Relaxed structures from a DFT study of these cases:
- an O vacancy near the interface of amorphous SiO2 on amorphous InGaZnO4 (model 2)
- an O vacancy with added 2 H near the interface of amorphous SiO2 on amorphous InGaZnO4 (model 2)

They can include metastable forms and reference structures, such as a clean host or a free molecule. Learned potentials proposed many of the starting structures, and made any amorphous part.

A periodic cell (Ga20H2In20O149Si35Zn20, charge +4), relaxed in HSE06:
246
Lattice="11 0 0 0 11 0 0 0 26.7144" pbc="T T T"
O 6.923 1.308 0.023
In 8.246 5.646 0.004
In 10.969 8.922 0.021
O 3.493 9.012 0.188
O 7.259 3.769 0.521
Zn 10.677 3.519 0.692
O 6.602 6.782 0.728
Zn 5.769 0.022 0.797
O 9.576 10.47 0.766
O 6.712 9.366 0.899
Ga 2.5 10.472 1.117
Zn 2.654 7.524 1.273
O 9.785 7.836 1.366
Zn 2.354 2.537 1.726
O 4.165 0.056 1.783
O 3.916 6.18 1.753
O 1.401 9.178 1.858
O 8.997 5.322 2.039
Zn 10.483 0.617 2.072
O 9.748 2.466 2.145
O 1.024 4.066 2.094
O 1.479 0.862 2.212
In 8.45 9.169 2.175
Zn 10.72 6.487 2.304
In 7.933 3.459 2.582
In 5.683 6.61 2.597
O 1.474 6.814 2.984
O 3.453 3.248 3.083
In 2.773 5.186 3.196
O 6.64 2.037 3.342
O 7.42 7.643 3.403
Ga 4.568 10.269 3.445
O 9.046 10.796 3.383
Ga 1.621 8.562 3.645
O 6.769 5.076 3.663
O 3.529 8.773 3.729
O 6.379 10.226 3.733
In 0.02 3.358 3.771
Ga 8.49 6.021 3.768
Zn 4.847 2.371 4.027
Zn 1.905 0.718 4.144
Ga 7.507 0.648 4.171
O 9.191 4.097 4.412
O 10.038 6.781 4.379
O 3.832 0.599 4.497
O 4.433 6.244 4.46
O 0.879 9.975 4.668
O 0.417 1.7 4.934
O 1.569 4.62 5.106
Zn 6.896 8.687 5.053
Zn 10.073 10.978 5.108
Ga 5.771 5.176 5.318
O 8.593 1.29 5.55
Ga 3.746 7.707 5.457
O 4.663 3.655 5.617
O 1.822 7.757 5.556
In 0.287 6.284 5.948
O 5.056 9.018 5.946
O 8.403 9.544 5.96
Ga 2.869 3.674 6.094
O 6.673 6.787 6.136
In 8.948 3.237 6.318
O 6.082 0.992 6.442
O 7.056 4.269 6.445
In 4.281 0.037 6.501
O 2.634 1.853 6.532
Ga 1.137 9.433 6.473
Ga 0.826 1.624 6.969
O 0.005 10.944 7.049
O 9.571 5.435 7.092
O 4.027 6.721 7.118
Zn 7.797 0.405 7.191
Zn 6.081 2.75 7.263
O 10.769 3.064 7.316
Ga 7.766 5.851 7.273
O 2.734 9.797 7.279
O 10.898 8.313 7.434
Zn 5.59 7.838 7.496
Ga 9.106 8.848 7.451
O 2.87 4.102 7.893
O 8.055 2.311 8.114
O 1.128 6.135 8.147
Ga 2.994 5.904 8.34
Zn 10.934 4.594 8.42
O 8.236 7.517 8.402
Zn 3.164 2.249 8.553
O 8.592 10.246 8.627
O 4.255 0.559 8.661
O 1.361 1.493 8.918
O 7.131 5.362 9.017
Zn 10.506 10.875 9.046
O 5.387 2.981 9.097
O 5.498 8.849 9.08
Ga 0.706 7.776 9.151
In 3.512 9.651 9.213
O 2.68 7.663 9.645
Ga 8.636 2.777 9.748
Ga 5.702 4.614 9.849
Ga 8.697 6.215 9.772
O 0.817 9.576 9.817
O 9.517 4.447 10.011
O 3.994 5.448 9.974
In 7.32 9.044 10.044
In 5.301 1.201 10.318
O 9.888 1.478 10.326
O 10.451 6.948 10.259
Ga 0.671 2.122 10.461
O 1.194 3.936 10.678
O 7.442 2.209 11.128
Ga 2.976 4.252 11.139
O 7.884 7.143 11.143
O 3.741 2.598 11.156
O 3.626 10.71 11.22
Zn 10.956 5.262 11.331
Ga 3.558 7.164 11.263
O 9.025 9.565 11.27
O 6.412 10.671 11.273
O 6.068 4.732 11.695
In 1.533 10.068 11.713
In 8.432 0.442 11.826
O 5.215 7.85 11.844
O 1.149 1.136 11.885
O 2.996 5.696 12.315
In 9.61 7.918 12.327
Zn 6.306 3.044 12.435
O 2.707 8.402 12.386
In 6.541 6.492 12.638
In 4.774 9.712 12.659
In 2.948 1.575 12.865
O 10.85 6.333 12.891
O 0.331 9.15 13.314
O 5.107 1.999 13.384
Zn 1.405 7.33 13.425
O 2.439 3.481 13.604
H 1.466 3.609 13.741
O 8.606 0.234 13.795
O 8.153 7.124 13.77
O 2.256 10.823 13.804
H 10.67 4.918 13.964
O 10.872 3.976 14.155
In 3.416 5.179 14.339
O 5.308 6.118 14.399
O 5.341 10.617 14.375
Si 1.034 10.064 14.543
Si 5.294 1.161 14.795
O 2.191 6.644 15.13
Si 9.255 10.585 15.1
O 9.122 8.969 15.203
O 10.851 10.935 15.174
Si 8.309 7.598 15.328
O 3.787 1.557 15.415
O 6.59 1.78 15.562
O 9.288 2.506 15.664
Si 10.693 3.334 15.662
O 4.206 8.182 15.668
O 1.665 9.102 15.668
O 1.174 2.597 15.813
Si 5.378 7.074 15.768
O 6.804 7.768 15.904
Si 2.648 7.911 16.096
Si 2.749 2.506 16.239
O 3.549 4.012 16.22
O 9.127 6.516 16.16
O 8.506 0.162 16.41
Si 8.034 1.694 16.38
O 10.569 4.463 16.796
O 5.005 6.056 16.946
Si 9.49 5.524 17.391
Si 4.496 4.632 17.491
O 2.785 2.023 17.734
O 2.556 7.656 17.658
O 5.749 3.705 17.792
O 7.83 2.23 17.877
O 8.127 4.819 17.875
Si 7.233 3.61 18.467
O 0.487 0.897 18.57
O 10.165 6.349 18.563
O 3.546 4.799 18.741
Si 1.771 1.843 18.972
Si 2.54 7.971 19.256
O 1.232 3.281 19.444
O 9.703 9.829 19.45
O 2.914 9.508 19.541
Si 10.675 0.107 19.747
O 1.096 7.562 19.804
Si 10.787 6.663 20.018
O 3.612 7.057 20.023
O 2.731 1.127 20.05
O 7.172 3.637 20.066
Si 3.757 5.473 20.22
O 9.766 1.201 20.546
Si 2.439 10.636 20.607
O 5.245 5.25 20.719
O 0.843 10.537 20.72
O 0.103 5.26 20.766
O 9.75 7.568 20.847
Si 9.211 9.078 20.84
Si 1.205 4.08 20.853
O 2.64 4.779 21.148
O 7.619 9.097 21.149
Si 6.408 4.329 21.329
Si 9.245 0.674 21.994
O 0.928 2.933 21.955
O 9.726 10.092 22.045
O 3.091 10.498 22.044
O 7.633 0.576 22.144
O 5.697 3.196 22.226
O 7.389 5.26 22.173
Si 7.133 10.026 22.406
O 5.549 9.85 22.463
O 9.908 1.62 23.121
Si 4.28 10.596 23.097
Si 0.371 2.299 23.312
O 8.613 7.323 23.379
O 4.744 1.084 23.479
O 9.591 4.961 23.482
Si 8.172 5.761 23.491
Si 5.194 2.61 23.617
O 7.752 9.689 23.885
O 1.268 1.196 24.114
O 3.862 3.357 24.221
O 0.425 3.461 24.42
O 0.893 5.981 24.355
Si 8.77 8.54 24.422
O 3.761 9.897 24.45
Si 10.725 4.89 24.592
O 6.382 2.795 24.72
O 3.169 7.303 24.848
O 10.233 8.999 24.84
O 7.412 5.485 24.862
Si 2.026 6.33 25.445
O 5.519 8.284 25.448
Si 3.937 8.619 25.396
Si 1.125 1.26 25.728
Si 3.413 3.493 25.754
O 8.107 8.002 25.847
O 2.72 4.927 25.995
O 10.16 4.912 26.136
O 10.686 1.785 26.315
O 2.31 2.343 26.331
Si 6.316 2.808 26.332
O 1.446 10.8 26.34
Zn 8.877 0.92 26.486
Si 6.657 8.13 26.544
O 4.723 3.098 26.685
O 1.283 7.11 26.657

A periodic cell (Ga20H2In20O149Si35Zn20, charge +2), relaxed in HSE06:
246
Lattice="11 0 0 0 11 0 0 0 26.7144" pbc="T T T"
O 4.697 3.185 -0.001
In 10.975 9.032 0.017
O 3.469 9.102 0.027
In 8.336 5.786 0.076
Zn 8.977 1.163 0.194
O 6.928 1.472 0.162
Zn 10.68 3.53 0.619
O 7.173 3.971 0.579
O 6.625 6.913 0.71
Zn 5.821 0.136 0.855
O 6.751 9.471 0.893
O 9.714 10.543 0.942
Ga 2.515 10.523 1.066
Zn 2.69 7.595 1.176
O 9.747 7.822 1.273
Zn 2.322 2.567 1.729
O 3.936 6.279 1.743
O 4.201 0.012 1.771
O 9.495 2.398 1.783
O 1.478 9.157 1.806
O 0.968 4.072 2.048
O 1.601 0.845 2.143
O 9.034 5.351 2.069
In 8.484 9.215 2.178
Zn 10.713 6.553 2.308
Zn 10.546 0.728 2.384
In 7.88 3.459 2.566
In 5.714 6.667 2.588
O 3.454 3.321 3.042
O 1.465 6.821 2.989
In 2.818 5.255 3.192
O 6.596 2.041 3.379
O 7.446 7.662 3.418
Ga 4.545 10.266 3.442
O 8.944 10.779 3.485
Ga 1.673 8.577 3.615
O 6.743 5.095 3.659
O 3.561 8.744 3.743
In 0.051 3.568 3.819
Ga 8.479 6.015 3.79
O 6.331 10.208 3.803
Zn 4.799 2.391 4.031
Zn 1.899 0.78 4.191
Ga 7.415 0.654 4.277
O 0.15 1.604 4.262
O 9.133 4.057 4.37
O 10.042 6.746 4.402
O 3.834 0.613 4.489
O 4.414 6.238 4.475
O 0.94 9.969 4.621
Zn 10.066 0.067 5.123
O 1.524 4.619 5.112
Zn 6.876 8.693 5.091
Ga 5.734 5.143 5.328
Ga 3.729 7.685 5.506
O 8.556 1.307 5.605
O 4.579 3.64 5.631
O 1.827 7.756 5.585
In 0.28 6.326 6.014
O 5.01 8.993 6.016
Ga 2.773 3.59 6.128
O 6.661 6.765 6.121
O 8.305 9.571 6.085
O 2.38 1.778 6.335
In 8.931 3.219 6.333
O 6.075 1.004 6.377
In 4.259 0.054 6.499
O 7.024 4.258 6.451
Ga 1.117 9.463 6.453
O 10.969 10.931 6.909
O 9.553 5.337 7.016
Zn 7.773 0.394 7.23
O 3.99 6.661 7.176
Ga 0.824 1.487 7.339
Zn 6.079 2.733 7.298
O 10.806 2.998 7.255
Ga 7.776 5.854 7.274
O 2.688 9.851 7.32
O 10.907 8.306 7.446
Zn 5.598 7.752 7.503
Ga 9.12 8.886 7.524
O 2.823 4.035 7.916
O 8.025 2.301 8.151
O 1.069 6.068 8.168
Zn 10.829 4.531 8.414
Ga 2.943 5.835 8.399
O 8.329 7.443 8.361
O 4.351 0.576 8.622
O 8.445 10.185 8.737
Zn 3.255 2.333 8.827
O 7.098 5.438 9.014
O 1.492 1.493 9.054
O 5.356 3.066 9.1
O 5.495 8.756 9.074
Ga 0.661 7.761 9.184
In 3.587 9.619 9.175
O 2.592 7.64 9.657
Ga 8.568 2.721 9.835
Ga 8.675 6.225 9.821
Ga 5.732 4.665 9.905
Zn 9.937 10.671 9.927
O 9.477 4.435 9.999
O 0.5 9.498 10.009
O 3.96 5.396 10.094
In 7.188 9.078 10.169
In 5.326 1.246 10.337
O 9.931 1.586 10.344
O 10.43 6.917 10.301
Ga 0.685 2.129 10.551
O 3.545 2.327 10.943
O 1.237 3.884 10.919
O 7.256 2.117 11.082
O 3.488 10.484 11.072
O 7.906 7.27 11.166
Ga 3.1 4.138 11.345
Ga 3.454 7.092 11.294
Zn 10.992 5.273 11.391
O 6.156 10.574 11.363
O 8.839 9.831 11.45
O 6.317 4.811 11.674
In 1.524 10.09 11.709
O 5.133 7.749 11.841
O 1.092 1.147 12.021
In 9.636 8.09 12.33
In 7.771 0.483 12.392
O 2.691 5.728 12.365
O 2.645 8.352 12.467
Zn 6.086 3.244 12.668
In 6.613 6.573 12.715
In 4.487 9.581 12.685
O 10.729 6.403 12.919
O 4.095 3.584 12.972
In 2.696 1.813 13.123
O 0.309 9.227 13.32
Zn 1.392 7.168 13.471
O 6.29 1.651 13.597
H 9.677 5.263 13.709
O 8.165 7.498 13.825
O 2.38 10.785 13.814
O 9.091 4.501 13.92
O 8.762 0.208 14.069
In 3.482 5.074 14.281
O 5.404 10.351 14.3
O 5.371 6.221 14.437
Si 1.126 10.028 14.536
H 10.598 2.595 14.727
O 2.189 3.174 14.7
Si 5.593 0.844 14.837
O 4.109 1.546 15.105
Si 9.6 3.567 15.17
O 2.254 6.498 15.177
O 0.084 10.977 15.287
Si 8.291 7.813 15.432
Si 9.485 10.675 15.368
O 1.665 8.956 15.605
O 9.256 9.079 15.584
O 8.253 2.82 15.691
Si 5.438 7.165 15.797
O 4.175 8.163 15.764
Si 3.163 2.64 15.874
O 6.762 8.047 15.905
Si 2.637 7.792 16.117
O 6.412 1.038 16.21
O 4.092 3.982 16.189
O 8.869 6.603 16.294
O 10.246 4.45 16.379
O 8.935 0.422 16.681
Si 7.856 1.607 16.7
O 5.29 6.143 17.032
O 2.435 2.091 17.147
Si 9.508 5.542 17.327
Si 4.792 4.698 17.515
O 2.5 7.588 17.688
O 5.984 3.79 18.009
O 7.881 2.161 18.209
O 8.365 4.816 18.193
O 0.446 0.864 18.343
O 10.503 6.294 18.333
Si 1.734 1.837 18.575
O 3.664 4.801 18.631
Si 7.431 3.619 18.721
O 1.272 3.228 19.241
Si 2.585 7.933 19.273
O 9.826 9.773 19.339
O 2.856 1.093 19.475
O 3.029 9.456 19.528
Si 10.739 0.103 19.593
Si 10.868 6.604 19.884
O 1.158 7.564 19.901
O 3.667 7.004 20.007
Si 3.807 5.412 20.14
O 7.352 3.663 20.316
O 9.823 1.17 20.404
Si 2.574 10.764 20.368
O 0.135 5.177 20.617
O 9.724 7.474 20.627
O 0.981 10.676 20.555
Si 1.236 3.986 20.677
O 5.271 5.17 20.691
Si 9.281 9.024 20.709
O 2.662 4.687 21
O 7.688 9.083 21.024
Si 6.431 4.362 21.447
O 0.989 2.842 21.789
O 3.267 10.919 21.796
Si 9.339 0.634 21.859
O 9.826 10.044 21.9
O 7.725 0.568 21.971
O 5.723 3.198 22.302
O 7.257 5.411 22.311
O 5.593 9.925 22.273
Si 7.185 10.043 22.256
O 9.998 1.575 22.983
Si 4.346 10.675 22.956
Si 0.438 2.288 23.195
O 9.56 4.998 23.433
O 8.71 7.396 23.373
Si 8.188 5.866 23.543
O 4.888 1.052 23.603
Si 5.24 2.614 23.699
O 7.773 9.734 23.741
O 1.347 1.238 24.048
O 3.709 9.796 24.143
O 3.872 3.339 24.23
O 0.451 3.512 24.23
O 0.889 6.022 24.296
Si 8.802 8.653 24.383
Si 10.729 4.91 24.512
O 6.404 2.896 24.798
O 3.213 7.284 24.798
O 10.249 9.134 24.823
O 7.487 5.635 24.947
Si 3.938 8.663 25.262
Si 2.02 6.365 25.393
O 5.537 8.414 25.4
Si 1.15 1.286 25.665
Si 3.401 3.524 25.753
O 8.108 8.173 25.801
O 2.689 4.954 25.955
O 10.185 4.927 26.062
O 10.737 1.859 26.196
O 2.325 2.362 26.297
O 1.459 10.822 26.268
Si 6.306 2.936 26.411
Si 6.668 8.256 26.514
O 1.293 7.169 26.593

A periodic cell (Ga20H2In20O149Si35Zn20), relaxed in HSE06:
246
Lattice="11 0 0 0 11 0 0 0 26.7144" pbc="T T T"
In 8.339 5.679 0.03
O 6.95 1.397 0.14
In 10.998 9.041 0.079
O 3.547 9.057 0.143
Zn 9.008 1.15 0.205
O 7.227 3.886 0.522
Zn 10.711 3.51 0.611
O 6.712 6.851 0.725
Zn 5.875 0.081 0.931
O 6.826 9.427 0.901
O 9.744 10.558 0.976
Ga 2.549 10.528 1.1
Zn 2.681 7.576 1.232
O 9.79 7.874 1.361
Zn 2.338 2.576 1.718
O 3.981 6.259 1.699
O 4.229 0.038 1.795
O 9.507 2.399 1.754
O 1.463 9.185 1.807
O 0.987 4.08 2.016
O 9.055 5.334 2.041
O 1.626 0.861 2.142
Zn 10.727 6.536 2.32
In 8.517 9.248 2.266
Zn 10.553 0.753 2.428
In 7.902 3.436 2.585
In 5.741 6.664 2.582
O 1.507 6.839 2.929
O 3.496 3.342 2.985
In 2.861 5.272 3.184
O 6.608 2.041 3.394
O 7.471 7.654 3.433
Ga 4.561 10.277 3.471
O 8.94 10.839 3.528
O 6.766 5.087 3.625
Ga 1.629 8.593 3.629
O 3.527 8.776 3.708
In 0.084 3.629 3.814
Ga 8.501 5.998 3.783
O 6.361 10.22 3.75
Zn 4.808 2.417 4.02
Zn 1.916 0.807 4.211
O 0.188 1.662 4.247
Ga 7.369 0.684 4.417
O 9.158 4.061 4.363
O 4.445 6.279 4.407
O 10.079 6.708 4.393
O 3.845 0.637 4.5
O 0.912 10.017 4.606
Zn 10.095 0.121 5.147
O 1.54 4.673 5.059
Zn 6.895 8.696 5.092
Ga 5.749 5.168 5.309
Ga 3.716 7.733 5.441
O 1.787 7.796 5.53
O 8.629 1.355 5.642
O 4.57 3.694 5.574
O 5.035 9.029 5.925
Ga 2.773 3.683 6.101
In 0.242 6.372 6.102
O 6.644 6.742 6.116
O 8.321 9.579 6.072
O 6.168 0.984 6.245
O 2.425 1.868 6.365
In 9.027 3.261 6.381
O 7.053 4.242 6.374
In 4.332 0.051 6.496
Ga 1.099 9.507 6.454
O 0.031 0.015 6.918
O 3.956 6.732 7.033
O 9.557 5.321 7.071
O 2.706 9.896 7.249
Zn 7.858 0.421 7.282
Zn 6.159 2.728 7.262
Ga 7.745 5.806 7.299
Ga 0.904 1.534 7.415
O 10.87 3.039 7.388
O 10.861 8.354 7.416
Zn 5.567 7.771 7.47
Ga 9.035 8.846 7.555
O 2.788 4.179 7.86
O 8.028 2.327 8.104
O 1.043 6.132 8.162
O 8.211 7.399 8.32
Ga 2.958 5.989 8.357
O 4.387 0.646 8.564
Zn 3.364 2.478 8.628
Zn 10.934 4.553 8.615
O 8.372 10.145 8.748
O 5.277 3.11 8.96
O 7.183 5.248 9.027
O 5.446 8.872 8.96
O 1.696 1.544 9.104
Ga 0.622 7.836 9.208
In 3.526 9.713 9.161
O 2.545 7.758 9.531
Ga 8.55 2.738 9.807
O 4.165 5.778 9.802
Ga 8.669 6.199 9.825
Ga 5.651 4.667 9.915
O 0.495 9.6 9.996
Zn 9.818 10.595 10.004
O 9.928 1.544 10.144
O 9.486 4.408 10.147
O 10.288 7.105 10.226
In 7.018 9.043 10.267
In 5.27 1.329 10.354
Ga 0.649 2.012 10.515
O 1.079 3.802 10.832
O 7.25 2.087 10.949
O 3.424 10.633 11.011
Ga 3.608 7.096 11.106
O 7.842 7.217 11.143
O 4.153 2.866 11.32
O 6.054 10.634 11.336
O 8.715 9.788 11.49
Ga 2.708 3.914 11.729
O 6.227 4.826 11.678
O 5.212 7.958 11.692
In 1.517 10.107 11.734
Zn 10.621 4.654 11.948
O 0.877 1.1 12.073
O 3.014 5.696 12.243
In 9.628 7.971 12.239
O 2.659 8.29 12.267
In 7.649 0.538 12.351
Zn 5.588 3.318 12.704
In 6.513 6.619 12.664
In 4.359 9.693 12.683
O 10.762 6.315 12.829
Zn 1.481 7.004 13.22
O 0.263 9.05 13.279
O 6.156 1.678 13.479
O 2.336 3.532 13.473
O 10.301 3.389 13.634
O 8.095 7.53 13.802
O 2.353 10.527 13.77
O 8.852 0.51 13.915
In 0.948 2.031 13.91
H 5.113 4.095 14.099
H 8.459 4.974 14.122
In 3.57 5.043 14.296
O 5.236 6.596 14.316
O 5.413 10.364 14.274
Si 1.091 9.834 14.474
Si 5.543 0.886 14.773
Si 9.328 3.987 14.796
O 0.103 0.017 15.014
O 2.303 6.538 15.067
O 4.137 1.568 15.225
Si 9.474 10.833 15.192
Si 8.198 7.959 15.37
O 9.094 9.288 15.422
O 8.301 2.92 15.452
O 1.436 8.886 15.723
O 1.605 2.326 15.771
Si 5.312 7.348 15.751
O 4.051 8.351 15.867
O 6.542 1.059 16.047
O 6.694 8.128 15.959
O 10.122 4.665 16.059
Si 2.545 7.782 16.098
Si 3.124 2.367 16.182
O 3.735 3.953 16.268
O 8.91 6.898 16.327
O 9.098 0.632 16.537
Si 7.931 1.741 16.502
O 5.068 6.157 16.837
Si 9.489 5.667 17.172
Si 4.632 4.723 17.42
O 3.167 1.861 17.704
O 2.43 7.473 17.669
O 5.931 3.883 17.788
O 7.903 2.319 18.01
O 8.304 4.949 18
O 10.544 6.216 18.254
O 0.738 0.78 18.466
Si 7.369 3.746 18.514
O 3.708 4.846 18.708
Si 2.026 1.748 18.828
Si 2.546 7.91 19.22
O 1.441 3.184 19.287
O 9.873 9.76 19.309
O 2.947 9.455 19.443
Si 10.849 0.044 19.612
Si 10.861 6.55 19.807
O 1.138 7.521 19.886
O 2.885 1.065 20.024
O 3.66 7.071 20.014
O 7.264 3.776 20.117
Si 3.822 5.486 20.189
O 9.909 1.125 20.388
O 9.699 7.427 20.531
Si 2.547 10.58 20.546
O 0.135 5.128 20.552
Si 1.29 3.993 20.681
Si 9.299 8.989 20.659
O 0.952 10.506 20.681
O 5.265 5.3 20.815
O 7.708 9.058 21.001
O 2.668 4.767 21.053
Si 6.479 4.424 21.372
Si 9.396 0.595 21.837
O 1.019 2.865 21.806
O 9.82 9.986 21.887
O 7.779 0.539 21.966
O 3.204 10.403 21.98
O 7.417 5.412 22.2
O 5.842 3.246 22.265
O 5.67 9.875 22.347
Si 7.258 10.008 22.266
O 10.053 1.536 22.966
Si 4.401 10.59 23.019
Si 0.481 2.272 23.196
O 4.825 1.102 23.361
O 9.654 4.977 23.4
O 8.813 7.374 23.368
Si 8.28 5.842 23.488
Si 5.277 2.617 23.613
O 7.85 9.698 23.752
O 1.394 1.217 24.038
O 3.937 3.363 24.188
O 0.502 3.485 24.247
O 0.955 6.01 24.293
Si 8.882 8.621 24.397
O 3.915 9.909 24.387
Si 10.798 4.896 24.506
O 6.429 2.772 24.751
O 3.233 7.348 24.808
O 7.536 5.573 24.864
O 10.313 9.125 24.86
Si 2.07 6.382 25.4
Si 4.021 8.651 25.377
O 5.6 8.303 25.461
Si 1.208 1.275 25.66
Si 3.457 3.527 25.717
O 8.182 8.1 25.797
O 2.77 4.97 25.923
O 10.224 4.911 26.041
O 10.788 1.833 26.189
O 2.37 2.378 26.26
O 1.545 10.82 26.265
Si 6.341 2.853 26.368
Si 6.761 8.2 26.546
O 1.321 7.156 26.599
O 4.747 3.162 26.669

A periodic cell (Ga20H2In20O149Si35Zn20), relaxed in HSE06:
246
Lattice="11 0 0 0 11 0 0 0 26.7144" pbc="T T T"
In 8.35 5.668 0.018
In 0.009 9.031 0.065
O 3.558 9.048 0.139
Zn 9.013 1.137 0.199
O 6.957 1.388 0.157
O 7.222 3.885 0.528
Zn 10.718 3.494 0.604
O 6.718 6.839 0.712
Zn 5.888 0.063 0.938
O 6.849 9.417 0.89
O 9.756 10.546 0.966
Ga 2.552 10.522 1.093
Zn 2.693 7.575 1.237
O 9.798 7.86 1.341
O 9.511 2.388 1.743
Zn 2.334 2.567 1.73
O 3.993 6.253 1.7
O 4.234 0.025 1.786
O 1.468 9.18 1.804
O 0.988 4.074 2.012
O 9.061 5.325 2.026
O 1.631 0.849 2.138
Zn 10.739 6.527 2.304
In 8.534 9.233 2.259
Zn 10.562 0.744 2.417
In 7.909 3.428 2.577
In 5.754 6.657 2.576
O 1.518 6.837 2.919
O 3.488 3.333 3.002
In 2.865 5.269 3.179
O 6.61 2.029 3.371
O 7.481 7.645 3.422
Ga 4.562 10.264 3.461
O 8.944 10.828 3.515
O 6.77 5.083 3.623
Ga 1.635 8.589 3.626
O 3.534 8.762 3.705
O 6.362 10.205 3.742
In 0.083 3.628 3.812
Ga 8.514 5.99 3.772
Zn 4.818 2.403 4.013
Zn 1.919 0.811 4.221
O 0.185 1.657 4.227
O 9.153 4.063 4.347
Ga 7.371 0.675 4.397
O 4.444 6.267 4.417
O 10.095 6.711 4.363
O 3.852 0.625 4.486
O 0.919 10.014 4.603
O 1.546 4.676 5.039
Zn 10.094 0.128 5.134
Zn 6.9 8.685 5.088
Ga 5.756 5.167 5.304
Ga 3.717 7.721 5.446
O 1.792 7.79 5.526
O 8.627 1.366 5.614
O 4.587 3.675 5.577
O 5.034 9.018 5.926
Ga 2.774 3.663 6.059
In 0.239 6.376 6.09
O 6.642 6.765 6.106
O 8.325 9.584 6.062
O 6.162 0.981 6.219
O 2.401 1.855 6.309
In 9.004 3.277 6.371
O 7.045 4.262 6.388
Ga 1.103 9.514 6.449
In 4.341 0.033 6.477
O 0.025 0.02 6.907
O 9.54 5.36 7.005
O 3.952 6.736 7.059
Zn 6.127 2.732 7.24
O 2.71 9.897 7.244
Zn 7.856 0.423 7.254
O 10.865 3.07 7.333
Ga 7.742 5.844 7.294
Ga 0.883 1.557 7.38
O 10.884 8.363 7.42
Zn 5.564 7.771 7.482
Ga 9.067 8.863 7.537
O 2.786 4.154 7.816
O 7.977 2.306 8.067
O 1.046 6.145 8.174
Ga 2.938 5.946 8.34
O 8.248 7.43 8.334
O 4.389 0.649 8.546
Zn 3.361 2.463 8.6
Zn 10.916 4.564 8.618
O 8.409 10.162 8.731
O 5.268 3.099 8.978
O 7.051 5.4 8.999
O 5.456 8.883 8.97
O 1.676 1.586 9.068
Ga 0.63 7.846 9.23
In 3.523 9.728 9.154
O 2.561 7.79 9.575
Ga 8.528 2.74 9.755
O 4.042 5.68 9.849
Ga 8.677 6.18 9.825
O 9.387 4.413 9.895
Ga 5.619 4.686 9.89
O 0.552 9.622 9.995
Zn 9.875 10.616 9.981
O 9.921 1.567 10.074
In 7.108 9.032 10.191
In 5.272 1.321 10.346
O 10.291 7.135 10.252
Ga 0.617 2.109 10.459
O 1.061 3.889 10.788
O 7.264 2.061 10.949
O 3.463 10.697 11.005
Ga 3.582 7.128 11.102
O 7.853 7.211 11.151
O 6.108 10.606 11.305
O 4.104 2.822 11.366
O 8.772 9.794 11.466
Ga 2.741 4.009 11.606
O 6.197 4.802 11.662
O 5.222 7.899 11.655
In 1.542 10.188 11.747
O 0.829 1.146 11.98
O 3.004 5.767 12.248
In 9.641 7.926 12.235
In 7.702 0.519 12.343
O 2.72 8.427 12.328
Zn 0.169 4.548 12.592
In 4.508 9.688 12.554
Zn 5.586 3.291 12.678
In 6.511 6.578 12.659
O 10.854 6.357 12.923
O 2.035 3.72 13.327
Zn 1.502 7.202 13.276
O 0.247 9.086 13.268
O 6.193 1.685 13.487
O 10.332 3.158 13.775
O 8.121 7.381 13.819
In 1.109 1.867 13.899
O 2.062 10.836 13.867
H 4.897 4.014 14.021
O 8.417 0.023 14.125
H 8.435 4.679 14.253
In 3.468 5.065 14.277
O 5.218 6.541 14.327
O 5.243 10.408 14.266
Si 0.919 9.913 14.524
Si 5.483 0.915 14.747
Si 9.359 3.747 14.936
O 4.088 1.683 15.125
O 2.27 6.58 15.073
O 10.837 10.963 15.126
Si 8.179 7.746 15.406
Si 9.265 10.553 15.36
O 8.436 2.627 15.633
O 9.223 8.953 15.592
O 1.628 2.459 15.74
Si 5.285 7.353 15.733
O 1.44 8.947 15.691
O 4.041 8.377 15.828
O 6.676 8.128 15.895
O 6.369 1.058 16.1
O 10.17 4.533 16.123
Si 2.534 7.836 16.082
Si 3.136 2.433 16.184
O 3.747 4.01 16.3
O 8.635 6.559 16.378
Si 7.809 1.526 16.643
O 8.801 0.262 16.73
O 5.023 6.234 16.886
Si 9.498 5.509 17.233
Si 4.718 4.75 17.414
O 6.095 3.966 17.575
O 2.398 7.517 17.644
O 3.177 1.841 17.671
O 7.744 2.127 18.14
O 8.53 4.673 18.206
O 10.536 6.272 18.203
O 0.745 0.786 18.454
Si 7.356 3.634 18.541
Si 2.043 1.745 18.809
O 3.937 4.733 18.801
Si 2.541 7.913 19.2
O 1.471 3.189 19.258
O 9.897 9.758 19.303
O 2.947 9.453 19.445
Si 10.858 0.051 19.606
Si 10.854 6.553 19.773
O 3.678 7.054 19.928
O 1.147 7.503 19.882
O 2.906 1.065 20
O 7.024 3.745 20.098
Si 3.851 5.491 20.226
O 9.91 1.127 20.379
O 0.107 5.112 20.489
O 9.701 7.428 20.511
Si 2.558 10.588 20.54
Si 1.278 3.998 20.65
Si 9.308 8.992 20.647
O 0.964 10.53 20.679
O 2.633 4.804 21.021
O 5.207 5.397 21.044
O 7.717 9.065 20.989
Si 6.418 4.424 21.425
Si 9.406 0.594 21.832
O 1.019 2.872 21.783
O 9.832 9.985 21.876
O 7.791 0.538 21.97
O 3.217 10.417 21.971
O 7.484 5.335 22.178
O 5.811 3.225 22.303
O 5.68 9.873 22.345
Si 7.269 10.005 22.262
O 10.07 1.537 22.954
Si 4.406 10.573 23.024
Si 0.501 2.271 23.181
O 8.812 7.355 23.345
O 4.824 1.075 23.408
O 9.701 4.972 23.388
Si 8.313 5.811 23.471
Si 5.262 2.594 23.651
O 7.864 9.681 23.742
O 1.406 1.208 24.025
O 3.922 3.342 24.216
O 0.537 3.476 24.241
O 0.986 5.998 24.298
Si 8.891 8.595 24.381
O 3.898 9.866 24.368
Si 10.83 4.885 24.506
O 6.422 2.76 24.776
O 7.565 5.538 24.845
O 3.267 7.309 24.827
O 10.324 9.095 24.844
Si 2.089 6.364 25.417
Si 4.034 8.63 25.378
O 5.618 8.309 25.453
Si 1.208 1.261 25.648
Si 3.451 3.507 25.745
O 8.193 8.073 25.781
O 2.768 4.949 25.959
O 10.242 4.898 26.035
O 10.785 1.819 26.169
O 2.364 2.357 26.272
O 1.545 10.805 26.254
Si 6.338 2.84 26.391
Si 6.776 8.19 26.537
O 1.333 7.151 26.602
O 4.742 3.138 26.696
